Relaxed structures from a DFT study of one Pd atom on free-standing graphene with a single C vacancy whose 3 rim atoms are replaced by N

They can include metastable forms and reference structures, such as a clean host or a free molecule. Learned potentials proposed many of the starting structures, and made any amorphous part.

A slab (C68N3Pd, net moment 1 μB), relaxed in r2SCAN+rVV10:
72
Lattice="14.7285 0 0 -7.3642 12.7552 0 0 0 14" pbc="T T F"
C 7.364 0.001 6.129
C 4.897 1.414 6.142
C 7.362 1.418 6.144
C 6.128 2.125 6.137
C 3.673 3.533 6.141
C 6.133 3.543 6.137
C 4.904 4.246 6.127
C 2.455 4.253 6.126
C 7.362 4.253 6.144
C -2.457 5.669 6.133
C 0 5.676 6.117
C 2.455 5.669 6.094
C 4.909 5.669 6.113
C 7.363 5.671 6.137
C 9.817 5.669 6.143
C -1.229 6.378 6.109
C 1.228 6.379 6.09
C 3.682 6.377 6.093
C 6.138 6.385 6.127
C 8.588 6.385 6.137
C 11.045 6.376 6.129
C -3.68 7.791 6.118
C -1.226 7.793 6.091
C 1.228 7.794 6.079
C 3.682 7.794 6.094
C 6.14 7.807 6.14
C 8.588 7.807 6.141
C -4.906 8.5 6.136
C -2.451 8.499 6.1
C 0.001 8.502 6.082
C 2.454 8.501 6.089
C 4.908 8.502 6.125
C -4.891 9.913 6.146
C -2.444 9.914 6.102
C 0.002 9.919 6.091
C 2.448 9.917 6.117
C -3.666 10.62 6.126
C -1.223 10.628 6.1
C 1.226 10.63 6.109
C -3.666 12.034 6.147
C -1.224 12.046 6.118
C 1.226 12.047 6.133
C -2.45 12.753 6.137
C 9.813 0.002 6.181
C 2.414 1.391 6.215
C 9.826 1.417 6.212
C 3.65 2.107 6.164
C 8.595 2.127 6.172
C 8.59 3.543 6.166
C 11.05 3.536 6.211
C -1.229 3.559 6.22
C 1.224 3.556 6.182
C 9.819 4.248 6.171
C -0.002 4.264 6.175
C 12.269 4.254 6.181
C 7.364 8.541 6.163
C 4.896 9.916 6.181
C 7.366 9.968 6.214
C 3.67 10.624 6.175
C -6.093 10.66 6.172
N -6.065 12.005 6.157
C 3.666 12.039 6.22
C -4.915 12.702 6.173
C 1.19 2.144 6.296
C 11.07 2.112 6.27
C 6.101 10.652 6.294
C 12.303 1.4 6.375
C -1.196 2.151 6.373
C 4.902 12.714 6.373
N -0.003 1.536 6.504
N 6.032 11.99 6.501
Pd -7.356 12.751 7.921

A slab (C68N3Pd, net moment 1 μB), relaxed in r2SCAN+rVV10:
72
Lattice="14.7285 0 0 -7.3642 12.7552 0 0 0 14" pbc="T T F"
C 4.909 0.001 6.129
C 7.363 0.002 6.095
C 9.816 0.001 6.126
C 4.896 1.415 6.145
C 7.363 1.418 6.115
C 9.831 1.415 6.14
C 6.128 2.125 6.131
C 8.598 2.125 6.128
C 3.672 3.535 6.147
C 6.134 3.541 6.142
C 8.592 3.541 6.14
C 11.054 3.535 6.141
C -1.226 3.564 6.148
C 4.903 4.246 6.143
C 9.823 4.246 6.139
C -2.457 4.258 6.137
C -0.001 4.271 6.13
C 2.455 4.259 6.143
C 7.363 4.25 6.148
C -2.457 5.673 6.12
C -0.001 5.683 6.106
C 2.455 5.673 6.124
C 4.909 5.668 6.15
C 9.818 5.668 6.146
C -1.23 6.384 6.103
C 1.227 6.384 6.105
C 3.682 6.378 6.135
C 11.043 6.378 6.131
C -3.684 7.794 6.135
C -1.229 7.798 6.093
C 1.226 7.798 6.095
C 3.681 7.794 6.139
C -2.456 8.503 6.111
C -0.001 8.506 6.085
C 2.453 8.503 6.114
C -2.45 9.918 6.119
C -0.001 9.923 6.081
C 2.447 9.918 6.12
C -1.227 10.631 6.091
C 1.224 10.631 6.092
C -1.228 12.048 6.096
C 1.225 12.048 6.095
C 2.412 1.396 6.22
C 12.315 1.396 6.211
N 0 1.502 6.158
C -1.18 2.15 6.172
C 3.649 2.108 6.169
C 11.077 2.108 6.162
C 1.178 2.15 6.177
C 1.224 3.565 6.152
C 7.363 5.669 6.171
C 6.138 6.381 6.178
C 8.587 6.382 6.176
C 6.14 7.802 6.218
C 8.586 7.802 6.216
C 4.907 8.499 6.187
C 9.818 8.499 6.184
C -4.897 9.912 6.223
C 4.894 9.912 6.225
C -3.673 10.623 6.177
C 3.671 10.623 6.177
C -3.673 12.038 6.186
C 3.67 12.038 6.182
C 7.363 8.532 6.275
C -4.913 12.715 6.301
C 4.911 12.714 6.291
C 7.363 9.955 6.379
C -6.1 10.646 6.378
C 6.096 10.645 6.374
N -6.037 11.985 6.51
N 6.036 11.986 6.495
Pd -0.007 0.017 7.919

A slab (C68N3, net moment 1 μB), relaxed in r2SCAN+rVV10:
71
Lattice="14.7285 0 0 -7.3642 12.7552 0 0 0 14" pbc="T T F"
N -6.072 12.009 6.836
C -6.103 10.678 6.945
C -4.935 12.701 6.945
C 7.362 0 7.025
C 2.408 1.393 6.995
C 4.894 1.412 7.008
C 7.364 1.416 7.033
C 3.642 2.104 7.003
C 6.127 2.122 7.021
C 3.669 3.535 7.006
C 6.133 3.541 7.021
C 8.595 3.541 7.048
C 1.222 3.562 7.02
C 4.901 4.246 7.009
C -0.001 4.268 7.03
C 2.452 4.257 6.997
C 7.364 4.251 7.03
C -2.456 5.671 7.025
C -0.002 5.682 7.005
C 2.454 5.672 6.987
C 4.908 5.67 7.002
C 7.364 5.672 7.021
C 9.819 5.669 7.033
C -3.684 6.378 7.024
C -1.229 6.382 7.007
C 1.226 6.382 6.987
C 3.681 6.378 6.989
C 6.137 6.387 7.009
C 8.589 6.387 7.02
C -3.683 7.795 7.015
C -1.229 7.796 6.998
C 1.224 7.796 6.984
C 3.678 7.793 6.987
C 6.137 7.809 7.006
C 8.588 7.81 7.008
C -4.909 8.506 7.013
C -2.455 8.503 7.003
C -0.003 8.504 6.991
C 2.45 8.502 6.987
C 4.903 8.503 6.997
C 7.363 8.548 7.002
C -4.898 9.92 6.998
C -2.448 9.916 6.998
C -0.003 9.921 6.998
C 2.442 9.915 7.005
C 4.889 9.915 7.019
C 7.361 9.973 6.993
C -3.674 10.624 6.994
C -1.227 10.629 7.003
C 1.222 10.628 7.008
C 3.667 10.621 7.03
C -3.676 12.036 6.998
C -1.228 12.046 7.016
C 1.224 12.046 7.026
C -2.457 12.752 7.014
C 9.834 1.41 7.071
C 12.323 1.388 7.141
C -1.163 2.138 7.126
C 1.168 2.142 7.059
C 8.601 2.121 7.052
C 11.088 2.101 7.097
C 11.06 3.533 7.071
C -1.221 3.559 7.06
C 9.827 4.245 7.052
C -2.452 4.255 7.051
C 6.093 10.672 7.057
C 3.671 12.032 7.06
C 4.931 12.692 7.125
C 2.453 12.751 7.052
N 0.008 1.5 7.164
N 6.069 11.998 7.16
